Relaxed structures from a DFT study of these cases:
- an O vacancy with 2 N in place of 2 O beside it near the interface of amorphous Al2O3 on amorphous InGa3Zn2O8
- an O vacancy near the interface of amorphous Al2O3 on amorphous InGa3Zn2O8

They can include metastable forms and reference structures, such as a clean host or a free molecule. Learned potentials proposed many of the starting structures, and made any amorphous part.

A periodic cell (Al52Ga30In10N2O155Zn20, charge +3, net moment 1 μB), relaxed in r2SCAN:
269
Lattice="11 0 0 0 11 0 0 0 25.3497" pbc="T T T"
Ga 8.389 3.854 0.214
O 7.881 9.401 0.232
O 0.284 9.937 0.277
In 2.539 3.907 0.411
Zn 3.648 0.696 0.643
Zn 7.501 0.335 0.686
Ga 5.582 5.202 0.936
O 5.829 7.169 0.907
Ga 9.59 9.112 0.932
Ga 3.315 7.307 1.007
O 3.721 5.484 1.128
O 5.799 3.159 1.186
O 8.95 5.415 1.18
In 10.952 6.189 1.223
O 1.468 7.744 1.218
O 8.986 2.778 1.627
O 0.396 1.017 1.747
O 2.997 2.296 1.654
Zn 10.924 2.898 1.652
O 3.277 10.162 1.731
Zn 1.436 9.744 1.891
O 6.239 0.315 2.191
O 8.957 10.55 2.184
O 0.786 4.475 2.3
O 9.836 7.795 2.323
Ga 5.968 2.065 2.604
O 3.918 7.831 2.708
O 6.013 5.388 2.793
Zn 8.309 6.397 2.757
Ga 10.297 0.411 3.09
Ga 5.631 7.21 3.096
Zn 8.597 3.662 3.234
O 7.273 7.948 3.271
Ga 2.744 1.981 3.414
Ga 3.833 9.893 3.435
In 7.262 9.971 3.466
O 0.328 9.833 3.572
O 4.572 2.511 3.84
Zn 4.703 4.574 3.884
O 0.876 6.697 3.908
O 7.191 2.418 3.965
Ga 10.664 8.08 3.963
Ga 1.182 4.788 4.065
O 2.823 0.341 4.161
Zn 2.767 7.079 4.188
O 9.935 1.759 4.314
O 8.698 5.195 4.304
O 5.375 9.825 4.462
O 1.655 2.891 4.552
O 3.023 5.155 4.669
O 2.873 8.861 4.931
O 5.093 7.098 4.994
Zn 1.536 10.295 5.076
O 8.438 10.635 5.108
Ga 8.231 1.488 5.193
Ga 5.367 2.426 5.533
O 5.776 4.214 5.638
O 10.05 8.044 5.689
Zn 10.616 2.851 5.833
O 0.431 4.63 5.81
Ga 4.542 8.698 5.807
In 7.706 4.932 6.131
O 6.567 1.227 6.27
Zn 4.662 5.853 6.384
O 8.677 2.815 6.502
In 2.345 3.779 6.466
Zn 10.633 6.259 6.507
O 3.896 2.276 6.688
O 0.484 10.274 6.665
In 8.994 9.54 6.798
O 4.281 10.283 6.993
Ga 6.055 10.729 7.21
O 6.959 9.153 7.301
O 9.066 5.72 7.445
O 1.227 6.94 7.45
Zn 1.567 0.579 7.514
O 0.785 2.38 7.464
O 4.136 7.727 7.512
O 6.237 5.856 7.624
Ga 0.694 8.637 7.629
O 3.547 4.94 7.741
O 8.813 0.24 8.447
Ga 4.25 1.793 8.413
In 7.848 2.107 8.37
Ga 3.648 9.268 8.448
O 10.021 8.694 8.457
O 5.883 0.892 8.729
Zn 2.653 6.419 8.694
In 6.131 7.627 8.715
O 1.89 9.411 8.796
Ga 5.366 4.702 8.9
O 2.752 0.953 8.986
O 7.056 3.858 9.118
Zn 8.724 4.974 9.131
Ga 0.297 2.601 9.25
O 9.54 3.092 9.565
O 4.472 3.171 9.609
O 5.02 9.154 9.644
O 1.483 3.905 9.858
Ga 9.397 7.848 9.936
O 4.8 6.134 9.977
O 7.656 7.394 10.065
Zn 1.667 10.805 10.197
Ga 9.427 10.989 10.164
O 0.098 0.964 10.318
Zn 5.415 10.813 10.295
O 9.792 6.091 10.511
O 1.893 6.842 10.553
Ga 3.049 3.36 10.712
O 8.027 0.926 11.142
O 9.771 9.4 11.07
In 0.599 5.348 11.229
O 2.757 9.779 11.314
In 9.078 2.733 11.657
Zn 7.926 6.171 11.727
Ga 4.549 6.199 11.814
Ga 2.159 8.166 11.835
O 5.148 0.607 11.918
O 2.571 1.987 11.857
O 10.953 3.476 12.138
O 3.586 4.563 12.057
O 7.886 4.237 12.394
Zn 3.383 0.171 12.5
O 6.18 6.746 12.454
Ga 6.835 0.655 12.594
Ga 0.84 1.608 12.66
O 3.564 7.441 12.829
Ga 9.92 8.993 12.913
O 8.62 7.684 13.014
O 0.652 8.227 13.011
O 10.007 1.28 13.104
O 0.473 5.611 13.337
O 1.662 0.081 13.458
Zn 3.167 3.395 13.496
Ga 6.888 8.104 13.519
O 6.966 10.025 13.61
Al 0.077 4.037 13.979
O 1.341 2.756 14.056
Al 7.736 4.095 14.143
N 6.491 1.527 14.282
Al 0.645 7.018 14.341
O 9.9 9.947 14.485
Al 3.775 7.536 14.639
N 6.321 2.805 14.699
O 9.435 3.741 14.667
Ga 9.847 0.782 14.882
O 7.479 5.666 14.899
O 3.433 9.355 14.947
O 4.296 5.818 15.023
O 5.861 7.783 15.049
Al 2.042 10.527 15.075
O 2.147 6.868 15.169
Al 6.834 10.907 15.18
O 3.341 3.515 15.446
O 10.363 7.266 15.5
O 0.827 4.342 15.79
Al 2.675 5.249 15.791
Al 5.873 6.037 15.775
O 2.455 1.016 15.937
Al 1.58 2.567 15.874
Al 8.7 6.628 15.949
O 8.335 0.41 15.98
O 10.755 1.903 16.104
Al 4.976 3.093 16.127
O 8.352 8.435 16.055
Al 10.107 9.002 16.083
O 0.809 9.73 16.071
O 5.873 10.01 16.323
Al 9.908 3.592 16.486
Al 4.219 9.453 16.564
O 5.834 4.484 16.766
Al 6.722 8.452 16.76
O 9.095 5.197 16.961
O 4.301 7.767 17.026
O 8.183 2.913 17.052
O 6.991 6.64 17.151
O 4.606 2.019 17.45
Al 7.452 4.474 17.476
O 2.733 5.403 17.54
Al 8.157 1.251 17.561
O 3.119 10.279 17.553
O 1.797 2.67 17.735
Al 2.946 1.11 17.813
Al 1.386 9.712 17.776
Al 3.092 7.068 18.133
O 10.367 9.181 18.08
O 10.527 3.531 18.223
O 1.618 8.038 18.204
O 6.715 0.661 18.328
Al 1.401 4.427 18.367
O 1.139 0.295 18.545
O 9.566 0.863 18.527
Al 0.141 1.85 18.504
O 7.04 8.741 18.469
O 0.304 5.808 18.559
Al 10.979 7.516 18.942
Al 9.651 5.165 18.978
Al 7.449 7.024 18.96
O 9.198 6.989 19.044
Al 5.354 1.678 19.116
O 7.701 4.93 19.137
Al 9.619 10.279 19.363
O 3.66 1.061 19.527
Al 6.549 10.188 19.467
O 4.908 9.454 19.69
O 3.636 6.871 19.772
O 6.131 3.044 20.062
O 2.074 4.327 20.069
O 6.138 6.585 20.073
O 0.681 1.962 20.215
O 8.141 10.165 20.285
Al 1.156 0.216 20.469
Al 6.306 4.835 20.524
O 5.888 0.598 20.612
O 2.323 9.852 20.573
Al 3.984 10.637 20.637
O 9.963 4.787 20.68
O 0.391 7.567 20.661
Al 5.059 7.94 20.669
Al 3.11 5.589 20.84
O 10.643 10.341 20.751
Al 1.474 3.1 21.239
Al 6.71 1.968 21.448
O 4.548 4.714 21.413
Al 1.907 8.232 21.544
Al 0.218 5.9 21.558
O 6.397 8.673 21.663
O 3.745 8.209 21.923
Al 7.777 9.629 21.941
O 8.39 2.408 21.965
O 7.335 4.963 22.032
O 1.962 6.311 21.953
Al 9.027 4.294 22.149
O 2.858 2.495 22.214
O 1.161 0.472 22.26
O 0.575 4.035 22.395
O 4.086 10.994 22.461
Al 10.787 10.233 22.584
Al 4.27 3.47 22.66
O 9.272 9.095 22.722
O 5.768 2.549 22.827
O 9.932 6.086 22.767
O 7.257 0.114 22.906
Al 2.64 0.875 23.033
O 0.976 8.894 23.038
Al 8.568 1.389 23.446
Al 6.704 5.79 23.478
Al 9.363 7.513 23.548
Al 4.308 7.926 23.538
Al 5.526 10.79 23.526
O 5.133 6.424 23.601
O 10.087 0.527 23.851
O 9.372 3.824 23.939
Al 0.136 4.015 24.064
O 7.706 7.14 24.05
O 5.468 9.148 24.215
O 4.133 3.508 24.42
O 2.198 0.586 24.681
Al 5.8 2.623 24.743
O 2.955 8.03 24.668
O 6.73 4.566 24.823
Al 1.128 8.429 24.782
O 5.241 0.881 24.887
O 7.636 1.958 24.862
O 1.011 5.212 25.002
O 10.362 7.733 24.996
O 0.597 2.636 25.077
Al 6.691 8.19 25.1
Al 0.485 0.79 25.201

A periodic cell (Al52Ga30In10N2O155Zn20, charge +2), relaxed in r2SCAN:
269
Lattice="11 0 0 0 11 0 0 0 25.3497" pbc="T T T"
Ga 8.385 3.882 0.212
O 7.873 9.392 0.233
O 0.297 9.92 0.287
In 2.535 3.897 0.411
Zn 7.521 0.335 0.702
Zn 3.635 0.679 0.661
O 5.653 7.185 0.764
Ga 5.559 5.219 0.946
Ga 9.592 9.109 0.92
Ga 3.442 7.323 0.985
O 5.797 3.183 1.197
O 8.957 5.442 1.161
O 3.7 5.459 1.16
In 10.983 6.196 1.232
O 1.525 7.726 1.201
O 8.985 2.806 1.618
Zn 10.923 2.895 1.649
O 0.383 1.016 1.748
O 2.993 2.287 1.666
O 3.281 10.133 1.737
Zn 1.442 9.679 1.904
O 6.245 0.338 2.189
O 8.963 10.556 2.175
O 0.778 4.47 2.313
O 9.843 7.803 2.309
Ga 5.986 2.084 2.612
Zn 8.295 6.414 2.728
O 5.992 5.463 2.8
O 3.921 7.813 2.758
Ga 10.303 0.405 3.107
O 7.244 7.979 3.144
Zn 8.62 3.694 3.234
Ga 5.606 7.246 3.283
Ga 2.75 1.989 3.433
Ga 3.827 9.886 3.451
In 7.259 9.993 3.47
O 0.334 9.825 3.585
O 4.582 2.526 3.847
O 7.227 2.453 3.94
Zn 4.683 4.573 3.853
O 0.852 6.701 3.893
Ga 10.633 8.081 3.966
Ga 1.19 4.797 4.074
O 2.81 0.341 4.162
Zn 2.716 7.118 4.206
O 9.962 1.776 4.322
O 8.683 5.238 4.289
O 5.379 9.785 4.427
O 1.685 2.924 4.576
O 3.034 5.206 4.672
O 2.88 8.876 4.974
O 5.155 7.174 5.128
Zn 1.531 10.299 5.107
O 8.479 10.655 5.077
Ga 8.238 1.511 5.188
Ga 5.367 2.459 5.552
O 5.791 4.252 5.611
O 9.968 8.023 5.657
O 0.435 4.659 5.824
Zn 10.629 2.876 5.859
Ga 4.532 8.77 5.904
In 7.703 4.99 6.132
O 6.571 1.231 6.196
Zn 4.677 5.849 6.39
O 8.688 2.843 6.49
In 2.342 3.843 6.512
Zn 10.629 6.296 6.547
O 3.911 2.376 6.715
O 0.473 10.278 6.693
In 8.999 9.547 6.781
O 4.372 10.363 6.954
O 6.975 9.183 7.288
Ga 6.132 10.797 7.281
O 1.221 6.986 7.449
O 0.837 2.425 7.523
O 9.073 5.696 7.456
Zn 1.502 0.599 7.59
O 6.212 5.921 7.65
O 4.076 7.91 7.67
Ga 0.716 8.678 7.729
O 3.55 5.031 7.751
Ga 4.266 1.87 8.435
In 7.882 2.247 8.392
O 8.689 0.289 8.457
O 9.997 8.726 8.452
Ga 3.649 9.604 8.554
O 5.948 1.063 8.705
Zn 2.723 6.603 8.695
In 6.05 7.725 8.737
O 2.978 0.66 8.855
Ga 5.298 4.763 8.931
O 1.86 9.425 8.919
O 6.992 3.944 9.17
Zn 8.535 5.227 9.207
Ga 0.277 2.705 9.299
O 4.362 3.228 9.646
O 9.522 3.22 9.554
O 5.157 9.426 9.622
O 1.525 3.95 9.912
O 7.677 7.274 9.945
O 4.775 6.229 9.984
Ga 9.382 7.928 9.959
Ga 9.338 0.076 10.167
O 0.017 0.983 10.152
Zn 1.704 10.973 10.296
Zn 5.646 0.043 10.362
O 9.831 6.219 10.56
O 1.957 6.86 10.585
Ga 3.027 3.339 10.906
O 9.698 9.486 11.072
O 7.91 1.053 11.184
In 0.6 5.398 11.219
O 2.802 9.815 11.323
O 2.336 1.739 11.517
In 9.107 2.792 11.627
Ga 4.532 6.293 11.811
Zn 7.91 6.315 11.806
Ga 2.164 8.223 11.83
O 5.056 0.864 11.914
O 10.977 3.494 12.118
O 3.809 4.515 12.146
O 8.005 4.398 12.325
O 6.146 6.994 12.396
Zn 3.383 0.211 12.534
Ga 6.653 1.104 12.727
Ga 0.866 1.602 12.715
O 3.529 7.464 12.866
Ga 9.936 9.083 12.918
O 8.53 7.891 13.02
O 0.638 8.251 12.996
O 10.006 1.251 13.065
O 0.513 5.619 13.324
O 1.676 0.05 13.491
Ga 6.809 8.377 13.496
Zn 4.615 3.733 13.705
O 6.809 10.379 13.676
N 6.459 2.67 13.925
Al 0.183 4.019 13.948
O 1.37 2.715 14.047
Al 7.856 4.061 14.045
Al 0.706 7.022 14.314
O 9.915 9.966 14.525
O 9.52 3.731 14.63
Al 3.8 7.521 14.682
O 7.538 5.629 14.816
Ga 9.808 0.8 14.869
O 4.376 5.736 14.869
O 5.891 7.786 15.027
O 3.439 9.34 14.97
N 5.833 1.787 15.06
Al 2.054 10.503 15.1
O 2.196 6.798 15.164
Al 6.611 0.138 15.318
O 3.425 3.477 15.448
O 10.401 7.253 15.448
Al 2.689 5.147 15.742
Al 5.937 5.958 15.67
Al 1.667 2.528 15.809
O 0.893 4.31 15.782
O 8.262 0.455 15.924
Al 8.755 6.589 15.866
O 2.478 0.957 16.004
O 10.76 1.865 16.11
O 8.389 8.365 16.077
Al 10.128 8.973 16.076
O 0.838 9.663 16.085
Al 4.908 2.84 16.258
O 5.845 9.966 16.372
Al 9.939 3.556 16.45
O 5.904 4.308 16.541
Al 4.195 9.414 16.597
Al 6.74 8.416 16.709
O 9.113 5.178 16.909
O 4.221 7.688 16.92
O 8.227 2.896 17.009
O 6.93 6.553 17.105
Al 7.459 4.441 17.389
Al 8.125 1.245 17.537
O 2.745 5.339 17.505
O 3.115 10.214 17.63
O 4.474 2.01 17.692
O 1.769 2.627 17.729
Al 1.379 9.654 17.798
Al 2.879 1.05 17.91
Al 3.065 7 18.092
O 10.368 9.148 18.09
O 10.513 3.511 18.205
O 1.598 7.974 18.208
O 6.684 0.646 18.327
Al 1.397 4.38 18.33
O 7.002 8.668 18.438
O 1.118 0.257 18.543
O 9.539 0.829 18.497
Al 0.119 1.822 18.456
O 0.303 5.765 18.56
Al 9.642 5.111 18.948
Al 7.424 6.951 18.91
Al 10.951 7.469 18.934
O 9.175 6.931 19.006
O 7.671 4.867 19.074
Al 5.296 1.609 19.239
Al 6.533 10.141 19.434
Al 9.61 10.258 19.353
O 3.572 0.962 19.671
O 3.643 6.82 19.731
O 4.896 9.403 19.686
O 2.063 4.285 20.046
O 6.129 2.985 20.113
O 6.138 6.524 20.056
O 0.652 1.939 20.193
O 8.125 10.1 20.252
Al 1.144 0.2 20.46
Al 6.303 4.778 20.514
O 5.91 0.536 20.637
Al 5.066 7.878 20.648
O 2.243 9.767 20.558
O 9.928 4.761 20.665
O 0.335 7.534 20.66
Al 3.909 10.493 20.681
Al 3.101 5.545 20.803
O 10.613 10.349 20.757
Al 1.455 3.07 21.221
O 4.532 4.664 21.382
Al 6.725 1.907 21.482
Al 0.19 5.868 21.536
Al 1.866 8.186 21.53
O 6.398 8.616 21.648
O 1.948 6.283 21.909
O 3.728 8.218 21.877
Al 7.761 9.599 21.921
O 8.4 2.382 21.98
O 7.331 4.93 22.025
Al 9.019 4.26 22.145
O 2.834 2.492 22.233
O 1.163 0.447 22.252
O 0.546 4.008 22.376
O 4.059 10.959 22.473
Al 10.779 10.212 22.581
Al 4.266 3.45 22.655
O 9.256 9.08 22.722
O 5.758 2.513 22.841
O 9.922 6.064 22.767
O 7.254 0.108 22.89
Al 2.629 0.868 23.036
O 0.963 8.864 23.034
Al 8.575 1.375 23.465
Al 6.696 5.786 23.453
O 5.12 6.41 23.462
Al 4.316 7.925 23.489
Al 5.515 10.808 23.523
Al 9.362 7.495 23.55
O 10.09 0.505 23.864
O 9.366 3.805 23.942
Al 0.131 4 24.056
O 7.696 7.129 24.057
O 5.474 9.155 24.169
O 4.133 3.51 24.419
O 2.979 8.018 24.639
O 2.195 0.575 24.685
Al 5.792 2.622 24.755
O 6.718 4.581 24.823
Al 1.153 8.407 24.781
O 5.221 0.881 24.896
O 7.627 1.945 24.868
O 1.003 5.195 24.995
O 10.371 7.723 24.993
O 0.599 2.623 25.072
Al 6.671 8.199 25.078
Al 0.487 0.773 25.216

A periodic cell (Al52Ga30In10N2O155Zn20, charge +2), relaxed in r2SCAN:
269
Lattice="11 0 0 0 11 0 0 0 25.3497" pbc="T T T"
Ga 8.372 3.893 0.215
O 7.859 9.392 0.226
O 0.284 9.914 0.277
In 2.522 3.901 0.422
Zn 7.531 0.343 0.716
Zn 3.623 0.677 0.674
O 5.614 7.185 0.725
Ga 9.58 9.108 0.918
Ga 5.544 5.225 0.961
Ga 3.443 7.33 0.99
O 5.784 3.196 1.201
O 8.947 5.45 1.166
O 3.685 5.461 1.167
In 10.979 6.196 1.247
O 1.519 7.727 1.2
O 8.991 2.813 1.603
O 2.985 2.286 1.667
Zn 10.927 2.88 1.658
O 3.284 10.111 1.726
O 0.373 1.001 1.751
Zn 1.437 9.694 1.892
O 8.958 10.564 2.149
O 6.24 0.356 2.195
O 0.78 4.46 2.313
O 9.837 7.807 2.312
Ga 6 2.105 2.622
Zn 8.283 6.424 2.734
O 5.985 5.489 2.81
O 3.917 7.808 2.772
Ga 10.282 0.401 3.119
O 7.231 7.991 3.12
Zn 8.659 3.719 3.223
Ga 5.6 7.265 3.333
Ga 2.768 1.995 3.438
Ga 3.833 9.863 3.443
In 7.252 10.005 3.467
O 0.338 9.831 3.574
O 4.591 2.544 3.855
O 7.261 2.5 3.907
Zn 4.7 4.583 3.88
O 0.859 6.694 3.874
Ga 10.651 8.082 3.957
O 2.845 0.338 4.146
Ga 1.2 4.787 4.074
Zn 2.717 7.113 4.235
O 9.974 1.815 4.3
O 8.695 5.26 4.293
O 5.381 9.743 4.419
O 1.703 2.921 4.585
O 3.038 5.203 4.681
O 2.882 8.872 4.993
O 8.546 10.677 4.992
Zn 1.548 10.314 5.077
Ga 8.241 1.532 5.16
O 5.143 7.175 5.164
Ga 5.351 2.455 5.571
O 5.804 4.245 5.636
O 10.025 8.048 5.661
O 0.441 4.66 5.821
Zn 10.646 2.866 5.858
Ga 4.526 8.781 5.939
O 6.553 1.171 6.061
In 7.731 4.977 6.144
Zn 4.721 5.844 6.429
O 8.677 2.853 6.487
In 2.362 3.871 6.521
Zn 10.656 6.304 6.542
In 9.04 9.587 6.734
O 0.539 10.317 6.679
O 3.913 2.377 6.751
O 4.392 10.388 6.961
O 7.008 9.185 7.23
Ga 6.165 10.802 7.239
O 1.259 6.996 7.425
Zn 1.633 0.627 7.528
O 0.884 2.429 7.489
O 9.091 5.737 7.456
O 6.254 5.936 7.68
O 4.138 7.959 7.737
Ga 0.772 8.7 7.674
O 3.571 5.048 7.771
O 8.826 0.267 8.188
In 7.944 2.215 8.42
O 10.058 8.772 8.448
Ga 4.327 1.877 8.473
O 6.028 1.115 8.624
Ga 3.757 9.684 8.635
Zn 2.756 6.647 8.692
In 6.1 7.779 8.74
O 3.03 0.671 8.884
O 1.946 9.404 8.859
Ga 5.355 4.784 8.962
O 7.041 3.941 9.196
Zn 8.631 5.14 9.187
Ga 0.317 2.682 9.26
O 9.578 3.225 9.524
O 5.329 9.578 9.633
O 4.406 3.246 9.675
O 1.535 3.931 9.907
Ga 9.424 7.907 9.915
Ga 9.45 10.976 9.914
O 0.068 0.947 10.043
O 4.797 6.261 9.985
O 7.686 7.385 10
Zn 1.669 10.885 10.209
Zn 6.171 0.133 10.382
O 9.819 6.19 10.523
O 1.932 6.815 10.592
O 8.024 0.992 10.698
Ga 3.036 3.335 10.898
O 9.775 9.473 11.013
In 0.567 5.34 11.199
O 2.747 9.739 11.267
O 2.303 1.756 11.517
In 9.006 2.684 11.573
O 4.996 0.803 11.791
Ga 4.492 6.317 11.791
Zn 7.868 6.327 11.752
Ga 2.098 8.176 11.834
O 10.889 3.441 12.098
O 3.75 4.556 12.133
O 7.992 4.374 12.292
Zn 3.284 0.177 12.386
O 6.11 6.944 12.442
Ga 0.81 1.602 12.681
O 3.491 7.466 12.875
Ga 9.896 9.114 12.87
O 9.931 1.215 13.033
O 8.476 7.935 12.993
O 0.583 8.235 12.998
Ga 6.004 1.113 13.194
O 0.437 5.588 13.308
O 1.628 0.035 13.457
Ga 6.758 8.348 13.52
Zn 4.526 3.947 13.766
O 6.669 10.371 13.787
Al 0.098 3.984 13.915
O 1.293 2.694 14.044
N 6.332 2.836 13.976
Al 7.828 4.1 14.015
Al 0.634 6.995 14.296
O 9.849 9.96 14.509
O 9.455 3.706 14.632
Al 3.739 7.508 14.689
O 7.503 5.644 14.82
Ga 9.771 0.793 14.851
O 4.33 5.724 14.879
O 3.392 9.323 14.984
N 5.756 1.738 15.07
O 2.131 6.77 15.146
O 5.843 7.769 15.059
Al 2.011 10.497 15.074
O 10.349 7.247 15.448
Al 6.638 0.081 15.456
O 3.344 3.479 15.465
Al 5.896 5.947 15.682
Al 1.593 2.503 15.806
O 0.815 4.293 15.785
Al 2.574 5.131 15.767
Al 8.715 6.583 15.883
O 8.266 0.443 15.989
O 2.439 0.948 15.99
O 10.714 1.853 16.099
O 8.335 8.359 16.095
Al 10.077 8.973 16.06
O 0.784 9.671 16.071
Al 4.818 2.844 16.268
O 5.792 9.933 16.446
Al 9.905 3.552 16.451
O 5.857 4.28 16.544
Al 4.136 9.384 16.616
Al 6.689 8.376 16.749
O 9.071 5.167 16.913
O 4.159 7.655 16.921
O 8.183 2.887 17.024
O 6.884 6.521 17.126
Al 7.415 4.432 17.399
O 2.685 5.324 17.517
Al 8.116 1.254 17.597
O 3.057 10.202 17.63
O 4.433 1.992 17.698
O 1.724 2.612 17.732
Al 1.318 9.648 17.789
Al 2.833 1.03 17.917
Al 3.009 6.984 18.105
O 10.332 9.146 18.094
O 10.475 3.498 18.214
O 1.55 7.966 18.2
O 6.656 0.629 18.326
Al 1.352 4.362 18.356
O 9.524 0.839 18.541
Al 0.093 1.819 18.488
O 6.969 8.63 18.471
O 1.08 0.249 18.551
O 0.265 5.752 18.566
Al 7.392 6.919 18.943
Al 10.914 7.457 18.942
Al 9.607 5.097 18.961
O 9.142 6.916 19.016
O 7.639 4.854 19.085
Al 5.261 1.587 19.247
Al 9.595 10.254 19.368
Al 6.499 10.107 19.462
O 3.534 0.945 19.675
O 3.602 6.806 19.735
O 4.845 9.388 19.664
O 6.106 2.957 20.118
O 2.032 4.274 20.058
O 6.094 6.496 20.073
O 0.634 1.932 20.212
O 8.107 10.114 20.252
Al 1.124 0.19 20.474
Al 6.264 4.75 20.533
O 5.873 0.512 20.635
Al 5.032 7.868 20.642
O 2.21 9.753 20.562
O 9.905 4.747 20.674
O 0.309 7.519 20.664
Al 3.877 10.472 20.687
Al 3.074 5.533 20.816
O 10.594 10.339 20.772
Al 1.437 3.06 21.242
O 4.5 4.637 21.378
Al 6.704 1.873 21.494
Al 0.167 5.855 21.55
Al 1.838 8.178 21.537
O 6.383 8.638 21.588
O 1.927 6.279 21.919
O 3.706 8.223 21.873
Al 7.745 9.606 21.921
O 8.379 2.377 21.977
O 7.305 4.917 22.03
O 2.813 2.481 22.247
Al 8.99 4.248 22.15
O 1.144 0.438 22.264
O 0.532 4.012 22.386
O 4.036 10.952 22.475
Al 10.758 10.207 22.597
Al 4.246 3.436 22.666
O 9.231 9.078 22.728
O 5.737 2.501 22.843
O 9.893 6.057 22.771
O 7.23 0.123 22.874
Al 2.611 0.858 23.049
O 0.939 8.854 23.037
O 5.1 6.407 23.409
Al 8.563 1.389 23.473
Al 6.674 5.784 23.454
Al 4.297 7.921 23.486
Al 5.493 10.815 23.526
Al 9.342 7.492 23.557
O 10.069 0.504 23.868
O 9.349 3.786 23.941
O 7.672 7.132 24.048
Al 0.115 3.992 24.067
O 5.468 9.152 24.141
O 4.119 3.512 24.425
O 2.966 8.015 24.636
O 2.182 0.563 24.696
Al 5.775 2.621 24.765
O 6.705 4.589 24.826
Al 1.141 8.399 24.785
O 5.198 0.882 24.898
O 7.604 1.944 24.872
O 0.984 5.192 25.001
O 10.355 7.716 24.996
O 0.591 2.615 25.072
Al 6.655 8.206 25.074
Al 0.473 0.768 25.224
